Relaxed point defects in AlIn14As12Sb3 (P1)

Each is one defect in a periodic cell, named by the atoms that it adds and removes. Nearby atoms may have rearranged, and its site needn't be the most stable one. Unless it was free, the lattice is the bulk crystal's, which may come from another functional.

One interstitial As atom (Al2As25In28Sb6, charge -1), loosely relaxed in r2SCAN:
61
Lattice="-4.8729 -4.8708 9.2512 4.8761 4.8839 9.2589 -9.7377 9.7434 0.0052" pbc="T T T"
In -9.719 9.716 0.026
As -2.955 3.869 1.521
As -6.726 5.968 1.475
In -1.022 2.832 3.019
In -4.872 4.867 3.04
In -8.701 6.91 2.992
As -1.917 0.784 4.444
As -5.884 2.975 4.611
Sb -9.723 4.914 4.676
As -4.006 6.767 4.668
As -7.883 8.789 4.665
In -3.809 1.953 5.856
In -5.971 7.706 6.114
In -0.081 0.026 6.2
In -1.982 6.037 6.155
In -7.731 3.832 6.326
In 1.898 3.783 6.32
In -11.767 5.882 6.322
As -2.038 3.581 6.928
Sb -4.9 0.079 7.689
Sb -4.874 9.688 7.738
As -8.894 1.961 7.808
As -6.832 5.852 7.769
As -10.759 7.841 7.758
As -0.949 7.848 7.762
As 0.832 1.895 7.877
As -3.539 3.05 8.857
Al -10.767 2.842 9.17
Al -1.11 2.803 9.219
In 1.04 6.825 9.188
In -8.787 6.878 9.216
In -6.935 10.668 9.329
In -2.874 -0.932 9.376
In -6.927 1.089 9.386
In -2.811 8.794 9.383
In -4.993 5.042 9.474
Sb -0.066 4.747 10.715
As -5.815 12.604 10.741
As -3.91 -2.933 10.789
As -1.748 0.981 10.819
Sb -9.83 4.779 10.754
As -3.872 6.919 10.908
As -7.839 8.711 10.867
As -5.99 3.009 10.958
In -3.779 2.087 12.114
In 1.996 3.677 12.314
In -5.894 7.758 12.344
In -11.786 5.877 12.434
In -2.001 5.854 12.438
In -7.865 3.869 12.535
In -9.761 9.623 12.451
Sb -4.802 0.075 13.771
As 0.955 1.845 13.932
As -2.967 3.893 13.904
As -6.817 5.851 13.931
As -10.751 7.745 14.006
In -1.021 2.848 15.389
In -8.711 6.895 15.437
In -4.872 4.898 15.456
As -1.908 0.906 16.96
As -7.718 8.726 17.078

One interstitial As atom (Al2As25In28Sb6, charge -3), loosely relaxed in r2SCAN:
61
Lattice="-4.8729 -4.8708 9.2512 4.8761 4.8839 9.2589 -9.7377 9.7434 0.0052" pbc="T T T"
As -2.853 3.978 1.321
As -6.863 5.984 1.578
In -1.047 2.859 2.917
In -4.724 4.978 2.871
In -8.801 6.877 3.102
As -5.724 3.171 4.416
As -1.965 0.967 4.555
As -3.821 6.807 4.598
Sb -9.715 4.789 4.691
As -7.819 8.773 4.679
In -0.048 0.026 6.145
In -3.977 1.956 6.068
In -5.86 7.636 6.062
In 1.99 3.896 6.292
In -11.767 5.804 6.289
In -1.959 5.9 6.269
As -6.971 1.072 6.391
In -7.744 3.627 6.377
As -10.485 7.682 7.644
As -2.8 3.805 7.715
As -6.649 5.693 7.682
As -0.957 7.934 7.673
Sb -4.899 9.738 7.685
As 0.876 1.962 7.754
Sb -4.597 -0.133 7.913
As -9.421 2.305 8.123
In -7.104 1.209 9.044
Al -0.998 2.813 9.126
In -8.568 6.736 9.157
In 0.929 6.896 9.188
In -2.541 -1.234 9.319
In -4.702 4.838 9.265
In 4.733 4.944 9.295
In -2.818 8.817 9.343
In -6.936 10.749 9.33
Al -11.189 3.038 9.441
As -1.746 0.94 10.604
As -5.839 2.905 10.686
Sb -0.091 4.768 10.731
As -3.842 -2.987 10.843
As -3.807 6.812 10.796
As -7.81 8.714 10.781
As -5.877 12.679 10.822
Sb -9.797 4.843 10.85
In -3.773 1.887 12.004
In -5.828 7.718 12.22
In -9.688 9.788 12.342
In 1.962 3.825 12.409
In -7.626 3.879 12.41
In -11.715 5.928 12.537
In -1.987 5.888 12.546
As -3.071 3.726 13.698
Sb -4.856 -0.011 13.801
As 0.966 1.92 13.949
As -6.7 5.87 13.899
As -10.688 7.908 13.954
In -1.054 3.013 15.346
In -8.659 6.915 15.354
In -4.688 5.144 15.589
As -1.99 1.058 16.954
As -7.944 8.814 17.1

One interstitial Sb atom (Al2As24In28Sb7, charge +1), loosely relaxed in r2SCAN:
61
Lattice="-4.8729 -4.8708 9.2512 4.8761 4.8839 9.2589 -9.7377 9.7434 0.0052" pbc="T T T"
As -2.973 3.876 1.545
As -6.739 5.855 1.472
In -0.987 2.883 2.95
In -8.659 6.9 2.985
In -4.887 4.829 3.093
As -1.92 1.019 4.539
As -5.825 2.859 4.583
As -7.765 8.787 4.632
As -3.916 6.585 4.835
In 0.027 0.142 6.055
In -3.811 2.011 6.07
In -7.796 3.625 6.15
In -5.928 7.667 6.189
In 2.043 3.87 6.276
In -11.667 5.8 6.294
In -1.916 5.774 6.346
As -10.964 8.061 7.545
As -6.495 5.418 7.557
As -0.945 7.779 7.739
Sb -4.988 0.125 7.754
As -8.929 1.874 7.766
As 0.955 1.967 7.761
As -2.652 3.686 7.765
Sb -4.874 9.728 7.768
Al -10.823 2.673 9.096
Al -0.879 2.769 9.183
In -4.561 4.65 9.249
In 1.047 6.846 9.191
In -9.084 7.926 9.23
In -14.498 4.95 9.251
In -6.783 11.013 9.344
In -2.953 -0.827 9.377
In -7.009 1.068 9.401
In -2.814 8.687 9.363
Sb -7.602 5.805 9.898
Sb -0.002 4.74 10.726
As -3.816 -2.875 10.786
As -1.832 1.118 10.762
As -3.893 6.742 10.773
As -5.859 2.93 10.864
Sb -9.832 4.389 10.867
As -5.733 12.86 10.854
As -7.808 9.292 11.028
In -5.996 7.639 12.129
In -3.818 2.044 12.242
In 2.026 3.851 12.439
In -1.996 5.82 12.376
In -11.675 5.935 12.406
In -0.082 0.235 12.538
In -7.742 3.628 12.641
Sb -4.854 9.691 13.794
Sb -4.812 0.001 13.851
As -2.958 3.905 13.901
As -6.834 5.799 13.871
As -10.663 7.867 13.908
As 1.014 2.031 14.075
In -1.042 2.927 15.426
In -4.912 4.829 15.419
In -8.701 6.884 15.372
As -1.86 0.972 16.986
As -7.707 8.698 17.051

One interstitial Sb atom (Al2As24In28Sb7, charge +3), relaxed in r2SCAN:
61
Lattice="-4.8729 -4.8708 9.2512 4.8761 4.8839 9.2589 -9.7377 9.7434 0.0052" pbc="T T T"
As -6.769 5.923 1.441
As -3.026 3.889 1.549
In -1.114 2.891 3.036
In -8.687 6.899 2.952
In -4.938 4.909 3.054
As -1.91 0.935 4.605
As -5.814 2.986 4.649
Sb -9.711 4.892 4.631
As -3.903 6.844 4.638
As -7.738 8.778 4.657
Sb -4.875 9.773 4.656
In -3.802 2.051 6.084
In 0.022 0.063 6.191
In -7.752 3.748 6.261
In 1.968 3.831 6.291
In -11.724 5.95 6.253
In -1.965 5.898 6.278
In -6.002 7.426 6.314
Sb -4.907 0.019 7.634
As -2.79 3.853 7.746
As -0.951 7.812 7.748
As -10.687 7.872 7.713
Sb -4.903 9.757 7.742
As -8.918 1.927 7.784
As 0.85 1.988 7.8
As -6.842 5.61 7.904
Al -10.733 2.779 9.205
Al -1.009 2.857 9.178
In 1.028 6.832 9.19
In -8.757 6.917 9.204
In -2.83 -0.862 9.263
In -6.963 0.93 9.268
In -4.695 4.853 9.264
In 4.834 4.894 9.258
In -2.805 8.719 9.352
In -6.97 10.84 9.357
As -4.085 -2.769 10.642
As -5.66 2.811 10.642
As -1.816 1.076 10.724
Sb -0.04 4.774 10.748
Sb -9.798 4.786 10.757
As -3.881 6.81 10.831
As -7.795 8.776 10.774
As -5.829 12.725 10.819
In -7.468 3.731 12.186
In -12.039 6.011 12.197
In -5.882 7.763 12.242
In -3.737 2.028 12.26
In -9.698 9.741 12.301
In 1.989 3.831 12.424
In -1.964 5.918 12.429
Sb -4.847 0.023 13.843
As 0.961 1.881 13.901
As -2.99 3.969 13.883
As -6.891 5.862 13.875
As -10.682 7.777 13.912
In -1.043 2.859 15.297
In -4.934 4.864 15.454
In -8.584 7.196 15.604
As -1.909 0.964 16.92
As -7.597 8.929 17.225

One interstitial Sb atom (Al2As24In28Sb7, charge -1), loosely relaxed in r2SCAN:
61
Lattice="-4.8729 -4.8708 9.2512 4.8761 4.8839 9.2589 -9.7377 9.7434 0.0052" pbc="T T T"
As -2.955 3.868 1.528
As -6.717 5.963 1.485
In -1.029 2.843 3.039
In -8.705 6.89 2.993
In -4.861 4.865 3.052
As -1.946 0.805 4.479
As -5.855 2.978 4.64
Sb -9.722 4.929 4.72
As -3.986 6.746 4.701
As -7.881 8.775 4.65
In -3.82 1.954 5.955
In -1.901 6.045 6.129
In -5.969 7.715 6.114
In -0.084 -0.016 6.183
In -7.714 3.829 6.344
In 1.893 3.756 6.285
In -11.785 5.88 6.346
As -1.805 3.575 6.831
Sb -4.97 -0.03 7.662
Sb -4.846 9.675 7.741
As 0.93 1.817 7.835
As -8.894 1.966 7.817
As -6.924 5.911 7.763
As -0.928 7.846 7.774
As -10.816 7.857 7.772
Sb -3.664 3.099 8.75
Al -0.981 2.781 9.108
Al -10.772 2.84 9.175
In 1.045 6.813 9.206
In -8.855 6.906 9.232
In -4.85 14.579 9.294
In -2.927 -0.921 9.388
In -6.928 1.086 9.386
In -2.79 8.787 9.391
In -6.886 10.631 9.359
In -5.109 5.229 9.509
Sb -0.078 4.725 10.705
As -3.932 -2.941 10.795
As -1.73 1.016 10.759
Sb -9.847 4.777 10.76
As -5.828 12.6 10.768
As -6.015 3.051 10.938
As -7.833 8.696 10.881
As -3.868 6.978 10.984
In -3.75 2.166 12.044
In 1.978 3.69 12.337
In -11.803 5.876 12.43
In -5.911 7.781 12.409
In -9.777 9.628 12.418
In -7.891 3.863 12.549
In -1.976 5.858 12.461
Sb -4.734 0.116 13.693
As 0.953 1.82 13.925
As -2.961 3.897 13.908
As -6.819 5.835 13.946
As -10.74 7.742 13.982
In -1.054 2.742 15.374
In -8.718 6.891 15.433
In -4.863 4.899 15.468
As -1.936 0.845 16.974
As -7.728 8.714 17.085

One interstitial Sb atom (Al2As24In28Sb7, charge -3), loosely relaxed in r2SCAN:
61
Lattice="-4.8729 -4.8708 9.2512 4.8761 4.8839 9.2589 -9.7377 9.7434 0.0052" pbc="T T T"
As -3.093 3.753 1.638
As -6.703 6.094 1.576
In -1.033 3 3.145
In -4.923 4.911 3.15
In -8.739 6.834 3.21
As -1.932 1.028 4.68
As -7.799 8.845 4.708
As -5.784 3.079 4.861
As -4.003 6.622 4.947
In -7.998 3.806 6.142
In -1.734 5.902 6.129
In -0.016 0.02 6.23
In 1.947 3.931 6.183
In -11.525 5.832 6.182
In -3.778 2.103 6.259
In -5.965 7.641 6.36
As -8.029 6.272 6.966
As -2.348 3.82 7.629
As -11.012 7.959 7.71
Sb -5.065 0.161 7.831
As 1.071 1.944 7.754
As -9.012 1.989 7.82
As -0.909 7.827 7.763
Sb -4.772 9.764 7.763
Al -0.767 2.72 9.142
Al -10.815 2.932 9.22
In 1.011 6.759 9.229
In -9.05 7.085 9.23
In -14.553 4.883 9.287
In -3.029 -0.879 9.407
In -2.669 8.926 9.412
In -6.787 10.79 9.4
In -7.218 0.945 9.461
Sb -6.544 4.639 9.457
In -3.753 4.769 9.624
As -1.734 1.035 10.67
As -4.008 -2.864 10.838
Sb -0.059 4.718 10.821
Sb -9.873 4.867 10.807
As -7.802 8.779 10.799
As -5.76 12.737 10.88
As -3.54 7.057 10.994
As -6.228 2.602 11.207
In -6.149 6.766 11.454
In -3.527 2.807 11.659
In 0.053 0.063 12.374
In -11.865 5.943 12.434
In 2.052 3.891 12.451
In -8.073 3.722 12.707
In -1.837 5.985 12.69
Sb -5.105 9.388 13.483
Sb -4.606 0.342 13.562
As -6.838 5.772 13.855
As -10.702 7.874 13.893
As 1.029 1.948 13.969
As -2.916 3.97 14.007
In -8.686 6.967 15.344
In -0.957 2.904 15.43
In -4.91 4.908 15.471
As -1.88 0.959 16.993
As -7.706 8.789 17.037

One interstitial Sb atom (Al2As24In28Sb7, charge +2, atomic moments summing to 0.5 μB), loosely relaxed in r2SCAN:
61
Lattice="-4.8729 -4.8708 9.2512 4.8761 4.8839 9.2589 -9.7377 9.7434 0.0052" pbc="T T T"
As -6.713 5.936 1.475
As -2.969 3.887 1.558
In -0.996 2.868 2.968
In -8.664 6.934 2.963
In -4.901 4.836 3.077
As -1.906 0.986 4.556
As -5.835 2.896 4.604
Sb -9.683 4.888 4.603
As -7.783 8.799 4.637
As -3.966 6.584 4.842
In -3.82 1.986 6.039
In 0.023 0.109 6.11
In -7.756 3.679 6.224
In -5.91 7.777 6.192
In 2.016 3.888 6.306
In -11.752 5.799 6.251
In -1.886 5.841 6.295
As -6.569 5.58 7.629
As -10.953 7.978 7.563
Sb -4.97 0.084 7.724
As -2.586 3.69 7.661
As -0.942 7.806 7.749
As -8.926 1.9 7.762
As 0.941 1.957 7.772
Sb -4.855 9.778 7.792
Al -10.789 2.756 9.092
In -4.433 4.704 9.12
Al -0.887 2.773 9.182
In 1.049 6.863 9.196
In -9.154 7.425 9.25
In -14.536 4.889 9.258
In -2.958 -0.874 9.377
In -7.007 1.039 9.354
In -2.791 8.745 9.374
In -6.868 10.886 9.369
Sb -7.201 5.601 10.186
As -1.868 1.113 10.727
Sb -0.02 4.762 10.72
As -3.848 -2.916 10.789
As -5.89 2.984 10.785
Sb -9.847 4.637 10.778
As -3.888 6.778 10.775
As -5.792 12.775 10.835
As -7.864 9.012 10.935
In -3.818 2.102 12.228
In -5.903 7.732 12.266
In -0.089 0.175 12.442
In 2.018 3.866 12.416
In -1.995 5.846 12.391
In -11.741 5.996 12.49
In -7.822 3.625 12.659
Sb -4.801 0.026 13.814
As -2.959 3.93 13.908
As -6.838 5.803 13.872
As -10.682 7.906 13.944
As 0.988 1.995 13.974
In -1.038 2.885 15.383
In -4.916 4.847 15.424
In -8.705 6.906 15.371
As -1.865 0.982 16.996
As -7.714 8.712 17.048

One interstitial Sb atom (Al2As24In28Sb7, charge -2, atomic moments summing to 0.5 μB), loosely relaxed in r2SCAN:
61
Lattice="-4.8729 -4.8708 9.2512 4.8761 4.8839 9.2589 -9.7377 9.7434 0.0052" pbc="T T T"
As -3.104 3.768 1.587
As -6.692 6.098 1.551
In -1.052 3.003 3.098
In -4.911 4.908 3.135
In -8.753 6.84 3.104
As -1.969 1.049 4.655
As -7.881 8.777 4.715
As -5.81 3.111 4.863
As -4.032 6.656 4.921
In -8.03 3.894 6.125
In -11.685 5.808 6.148
In -1.77 5.937 6.113
In -0.061 0.071 6.217
In 1.896 3.939 6.16
In -3.807 2.121 6.254
In -5.991 7.733 6.276
As -2.337 3.826 7.601
As -7.388 5.977 7.58
As -11.015 7.922 7.621
As 1.066 1.941 7.746
As -0.902 7.848 7.736
Sb -5.04 0.13 7.808
As -9.003 2.033 7.793
Sb -4.792 9.769 7.774
Al -0.773 2.707 9.132
Al -10.81 2.942 9.204
In 0.993 6.753 9.214
In -9.129 7.102 9.184
In -14.586 4.889 9.276
In -3.014 -0.939 9.394
In -7.202 0.96 9.396
In -2.647 8.945 9.374
In -6.816 10.778 9.399
In -3.621 4.798 9.63
Sb -6.374 4.68 9.684
As -1.76 1.011 10.636
Sb -0.065 4.715 10.811
Sb -9.84 4.856 10.793
As -7.855 8.767 10.767
As -3.987 -2.911 10.856
As -5.803 12.741 10.856
As -3.5 7.075 10.957
As -6.206 2.377 11.357
In -3.526 2.816 11.621
In -6.091 6.928 11.581
In -0.004 0.021 12.351
In 2.032 3.889 12.451
In -11.832 5.878 12.451
In -8.026 3.752 12.701
In -1.826 5.999 12.692
Sb -4.665 0.366 13.519
Sb -5.107 9.472 13.524
As 0.95 1.94 13.922
As -6.849 5.803 13.883
As -10.739 7.847 13.901
As -2.938 3.981 13.974
In -1.012 2.899 15.416
In -8.721 6.967 15.361
In -4.9 4.935 15.461
As -1.905 0.949 16.976
As -7.736 8.784 17.049

One interstitial In atom (Al2As24In29Sb6, charge +3), relaxed in r2SCAN:
61
Lattice="-4.8729 -4.8708 9.2512 4.8761 4.8839 9.2589 -9.7377 9.7434 0.0052" pbc="T T T"
As -2.955 3.904 1.529
As -6.746 5.999 1.483
In -1.012 2.841 2.99
In -4.947 4.786 2.986
In -8.734 6.916 2.989
As -1.921 0.969 4.596
Sb -9.731 4.887 4.641
As -3.881 6.744 4.642
As -7.873 8.807 4.626
As -5.826 2.971 4.673
In -3.811 2.009 6.088
In -6.021 7.666 6.066
In -2.919 8.771 6.146
In -0.048 0.005 6.187
In -7.73 3.848 6.277
In 2.011 3.843 6.294
In -1.924 5.691 6.288
In -11.758 5.896 6.287
Sb -4.882 0.006 7.704
As -6.762 5.808 7.741
As -10.727 7.839 7.73
As -8.857 2.009 7.824
As 0.831 1.97 7.756
As -2.853 3.788 7.812
As -0.971 7.842 7.758
Sb -4.972 9.814 7.766
In -8.748 6.854 9.134
Al -10.758 2.841 9.154
Al -1.017 2.82 9.167
In -4.806 4.862 9.236
In 1.146 6.793 9.246
In -6.909 1.024 9.312
In -14.556 4.885 9.26
In -2.843 -0.967 9.352
In -2.865 8.795 9.484
In -7.125 10.872 9.491
As -1.851 1.077 10.711
Sb -9.841 4.805 10.709
Sb -0.064 4.767 10.729
As -3.887 -2.922 10.794
As -5.784 2.936 10.756
As -3.872 6.768 10.823
As -7.885 8.728 10.794
As -5.838 12.736 10.8
In -3.784 2.069 12.212
In -7.722 3.852 12.215
In -5.837 7.849 12.155
In -0.032 0.046 12.34
In 2 3.866 12.421
In -11.77 5.9 12.423
In -1.962 5.914 12.448
Sb -4.792 0.013 13.816
As 0.998 1.909 13.89
As -2.907 3.918 13.879
As -6.761 5.873 13.876
As -10.739 7.853 13.877
In -0.976 2.859 15.329
In -8.73 7.08 15.36
In -4.704 4.964 15.459
As -1.855 0.96 16.939
As -7.687 8.767 17.075

In in place of one As atom (Al2As23In29Sb6, charge -2), relaxed in r2SCAN:
60
Lattice="-4.8729 -4.8708 9.2512 4.8761 4.8839 9.2589 -9.7377 9.7434 0.0052" pbc="T T T"
As -6.744 5.939 1.454
As -2.98 3.924 1.581
In -0.978 2.905 2.988
In -8.736 6.878 2.958
In -4.904 4.928 3.093
As -1.914 1.023 4.604
As -5.844 2.969 4.64
As -7.898 8.737 4.616
As -3.946 6.828 4.662
In -3.833 2.05 6.1
In -5.942 7.773 6.1
In -0.025 0.029 6.191
In -7.743 3.837 6.283
In -11.734 5.852 6.299
In -2.043 5.921 6.253
In 1.978 3.811 6.351
Sb -4.896 0.004 7.698
As -6.767 5.835 7.716
As -10.709 7.829 7.735
As -0.969 7.838 7.742
Sb -4.842 9.805 7.689
As -8.869 1.929 7.767
As 0.781 1.963 7.842
As -2.864 3.891 7.761
Al -10.717 2.815 9.163
Al -1.083 2.861 9.154
In -8.726 6.861 9.2
In 1.022 6.912 9.216
In -6.928 1.032 9.339
In -4.832 4.869 9.259
In -2.864 8.763 9.348
In -6.919 10.781 9.296
In -2.844 -0.969 9.358
As -1.888 1.131 10.679
Sb -9.797 4.742 10.712
Sb -0.03 4.777 10.724
As -3.915 -2.959 10.754
As -5.848 2.964 10.801
As -3.862 6.791 10.818
As -7.805 8.786 10.763
As -5.847 12.718 10.777
In -3.831 2.032 12.227
In -5.904 7.685 12.233
In -0.027 0.051 12.289
In -7.75 3.873 12.411
In 2.039 3.896 12.428
In -11.776 5.862 12.41
In -1.973 5.873 12.427
Sb -4.873 0.052 13.912
As 1.054 1.935 13.873
As -2.894 3.88 13.888
As -6.71 5.789 13.883
In -10.73 7.853 13.897
Sb -4.861 9.719 13.857
In -0.962 2.791 15.328
In -8.609 6.976 15.31
In -4.815 4.842 15.425
As -1.944 0.992 16.999
As -7.655 8.718 17.094
In -9.709 9.752 18.467

In in place of one As atom (Al2As23In29Sb6, charge -1, atomic moments summing to 0.6 μB), relaxed in r2SCAN:
60
Lattice="-4.8729 -4.8708 9.2512 4.8761 4.8839 9.2589 -9.7377 9.7434 0.0052" pbc="T T T"
As -2.985 3.905 1.549
As -6.736 5.937 1.454
In -8.728 6.868 2.949
In -1.012 2.894 2.985
In -4.9 4.904 3.079
As -1.92 1.005 4.604
As -5.843 2.969 4.641
As -7.892 8.727 4.621
As -3.91 6.792 4.652
In -3.837 2.041 6.096
In -5.915 7.752 6.083
In -0.036 0.004 6.184
In -7.737 3.843 6.284
In -11.731 5.869 6.288
In -2.018 5.899 6.269
In 1.912 3.758 6.394
Sb -4.907 0.002 7.696
As -6.762 5.838 7.714
As -10.716 7.827 7.742
As -0.951 7.836 7.73
Sb -4.83 9.79 7.675
As -8.87 1.964 7.795
As -2.863 3.877 7.763
As 0.779 1.912 7.865
Al -10.711 2.838 9.206
Al -1.084 2.865 9.162
In -8.723 6.86 9.19
In 1.033 6.877 9.185
In -6.928 1.036 9.343
In -4.831 4.871 9.26
In -2.847 8.759 9.34
In -6.884 10.773 9.296
In -2.846 -0.952 9.35
As -3.957 -2.934 10.728
As -1.886 1.133 10.688
Sb -0.028 4.776 10.724
As -7.772 8.777 10.742
As -5.853 2.973 10.811
Sb -9.809 4.795 10.77
As -3.856 6.797 10.808
As -5.839 12.714 10.779
In 0.018 0.045 12.238
In -3.824 2.061 12.232
In -5.886 7.69 12.235
In -7.752 3.877 12.433
In 2.035 3.878 12.421
In -11.889 5.871 12.401
In -1.971 5.885 12.421
Sb -4.844 0.033 13.885
As 1.038 1.923 13.869
As -2.92 3.917 13.898
As -6.752 5.831 13.893
In -10.724 7.863 13.87
Sb -4.855 9.728 13.861
In -0.978 2.804 15.309
In -4.844 4.89 15.443
In -8.612 7.029 15.392
As -1.916 0.95 16.953
As -7.625 8.758 17.126
In -9.705 9.737 18.471

In in place of one Sb atom (Al2As24In29Sb5, charge -2), relaxed in r2SCAN:
60
Lattice="-4.8729 -4.8708 9.2512 4.8761 4.8839 9.2589 -9.7377 9.7434 0.0052" pbc="T T T"
As -6.708 5.958 1.437
As -2.958 3.857 1.547
In -1.001 2.824 2.994
In -8.702 6.832 3.007
In -4.898 4.857 3.057
As -1.89 0.923 4.602
As -7.808 8.802 4.611
As -5.813 2.953 4.661
As -3.899 6.736 4.652
In -3.799 2.011 6.065
In -5.903 7.707 6.09
In -7.806 3.885 6.206
In -11.663 5.817 6.215
In -9.722 9.721 6.2
In 2.012 3.846 6.286
In -1.997 5.862 6.281
Sb -4.908 0.017 7.705
As -6.743 5.803 7.723
As -10.749 7.823 7.734
As -0.973 7.833 7.726
Sb -4.9 9.769 7.71
As -8.862 1.972 7.786
As 0.864 1.961 7.786
As -2.827 3.818 7.768
Al -10.752 2.818 9.137
In -8.731 6.862 9.138
Al -1.009 2.84 9.154
In -4.793 4.878 9.244
In 1.015 6.855 9.173
In -2.842 -0.949 9.344
In -6.953 1.022 9.343
In -14.57 4.856 9.254
In -2.843 8.782 9.36
In -6.937 10.772 9.373
As -1.874 1.11 10.721
Sb -9.789 4.768 10.714
Sb -0.04 4.768 10.739
As -3.866 -2.931 10.791
As -5.859 2.972 10.784
As -3.894 6.812 10.792
As -7.858 8.731 10.781
As -5.819 12.716 10.797
In -3.84 2.09 12.222
In 0.004 0.061 12.309
In -5.863 7.805 12.303
In -7.764 3.824 12.424
In 2.015 3.807 12.414
In -11.713 5.907 12.432
In -1.999 5.932 12.409
As -6.827 5.83 13.84
In -4.842 9.775 13.843
Sb -4.842 0.02 13.85
As 0.96 1.914 13.938
As -3.004 3.974 13.889
As -10.693 7.879 13.897
In -1.057 2.879 15.3
In -8.684 6.938 15.366
In -4.928 4.938 15.453
As -1.887 0.983 16.957
As -7.711 8.739 17.065

In in place of one Sb atom (Al2As24In29Sb5, charge -1, atomic moments summing to 0.6 μB), relaxed in r2SCAN:
60
Lattice="-4.8729 -4.8708 9.2512 4.8761 4.8839 9.2589 -9.7377 9.7434 0.0052" pbc="T T T"
As -6.691 5.951 1.426
As -2.959 3.859 1.544
In -1 2.834 2.99
In -8.673 6.842 2.971
In -4.891 4.865 3.059
As -1.919 0.958 4.61
In -9.683 4.894 4.57
As -3.894 6.746 4.65
As -7.815 8.8 4.606
As -5.856 2.982 4.66
In -3.833 2.054 6.082
In -5.9 7.718 6.078
In -9.734 9.737 6.178
In 2.01 3.839 6.28
In -7.792 3.927 6.294
In -11.726 5.752 6.278
In -1.995 5.868 6.275
Sb -4.897 0.018 7.697
As -10.718 7.79 7.686
As -0.969 7.833 7.722
Sb -4.908 9.762 7.717
As -8.855 1.958 7.775
As 0.854 1.963 7.78
As -2.832 3.849 7.788
As -6.706 5.838 7.753
Al -10.729 2.81 9.141
In -8.725 6.845 9.139
Al -1.015 2.84 9.152
In 1.013 6.853 9.173
In -2.834 -0.982 9.313
In -6.946 1.017 9.343
In -14.58 4.869 9.263
In -4.782 4.896 9.29
In -2.84 8.782 9.352
In -6.941 10.792 9.361
As -1.873 1.086 10.694
Sb -9.781 4.764 10.715
Sb -0.049 4.772 10.746
As -3.86 -2.932 10.791
As -5.849 2.968 10.783
As -3.906 6.863 10.844
As -7.896 8.755 10.752
As -5.818 12.723 10.8
In -3.832 2.064 12.206
In -0.019 0.052 12.308
In -5.959 7.828 12.289
In -7.752 3.82 12.415
In 2.021 3.832 12.418
In -11.71 5.901 12.427
In -2.01 5.93 12.425
Sb -4.841 0.019 13.85
As -6.814 5.831 13.838
As 1.001 1.895 13.92
As -2.972 3.937 13.88
As -10.694 7.868 13.897
In -1.028 2.861 15.316
In -4.906 4.917 15.436
In -8.694 6.904 15.355
As -1.888 0.973 16.957
As -7.726 8.685 17.084
